Ag2Al2STe3 (Pc)

This crystal was built from Ag2Al2STe3 (C2; itself a constructed crystal) by rearranging the S and Te atoms into a pattern of space group P1.

Method
VASP relaxed the cell in HSE06, with PBE PAW potentials (Al, S, Ag, Te_GW), a 450 eV cutoff, Gaussian smearing of 0.02 eV, 25% exact exchange screened at 0.2 1/Å, and energies, forces and stresses corrected to twice the k-points along each axis by r2SCAN's change. A copy was also relaxed with r2SCAN (VASP).

Computing times, on virtual CPUs of a shared Intel Xeon server
Method | k-points | One run
HSE06 (VASP) | 2×2×2 | 5.3 min on 16 CPUs
r2SCAN (VASP) | 4×4×3 | 3.8 min on 4 CPUs
mBJ (VASP) | 4×4×3 | 4 min on 4 CPUs
PBEsol0 (VASP) | 2×2×2 | 3.1 min on 12 CPUs
One run is the wall time to compute the 16-atom cell from scratch, at fixed geometry with those k-points, plus any analysis of its bands, orbitals and charges, which differs between methods. Semilocal runs correct the energies, forces and stresses of HSE06 (VASP) for a coarse k-mesh, and a single run's time leaves them out.

Spin-orbit coupling is left out of the properties listed below, though the crystal holds Te. The formation energy's elemental references include the S8 molecule. The HSE06 k-mesh is coarse, which can put its gap about 0.05 eV off.

Structure
The crystal is monoclinic (Pc). Its primitive cell in POSCAR format:
Ag2Al2STe3
1.0
6.6783 -3.1693 -0.0923
3.698 3.0651 5.3856
-2.8833 -6.2367 5.5294
Al Te Ag S
4 6 4 2
Direct
0.7526 0.4769 0.8687
0.2524 0.0189 0.3825
0.2526 0.4769 0.1529
0.7524 0.0189 0.6391
0.6224 0.3807 0.1276
0.1163 0.8793 0.6154
0.1416 0.8532 0.1508
0.1224 0.3807 0.894
0.6163 0.8793 0.4062
0.6416 0.8532 0.8708
0.7867 0.474 0.4012
0.2549 0.9834 0.8826
0.2867 0.474 0.6205
0.7549 0.9834 0.139
0.6594 0.3472 0.6544
0.1594 0.3472 0.3672

Properties
Method | Band gap (eV) | Formation energy (eV/atom) | Volume per atom (Å³)
HSE06 | 1.82 | −0.567 | 28.30
r2SCAN | 1.36 | −0.527 | 28.12

In HSE06 the gap is direct in this ordered cell; the valence edge is mainly Te p; the conduction edge is mainly Te s, Ag s and Al s. The hybrid PBEsol0 in the program VASP disagrees on the band gap, giving 2.40 eV. PBEsol in the program VASP disagrees on the band gap, giving 0.79 eV.

Stability
At 0 K, the machine-learned potential PET-OMat-S finds no imaginary vibration at the zone centre. In HSE06 another ordering, of space group P1, lies 7 meV/atom lower.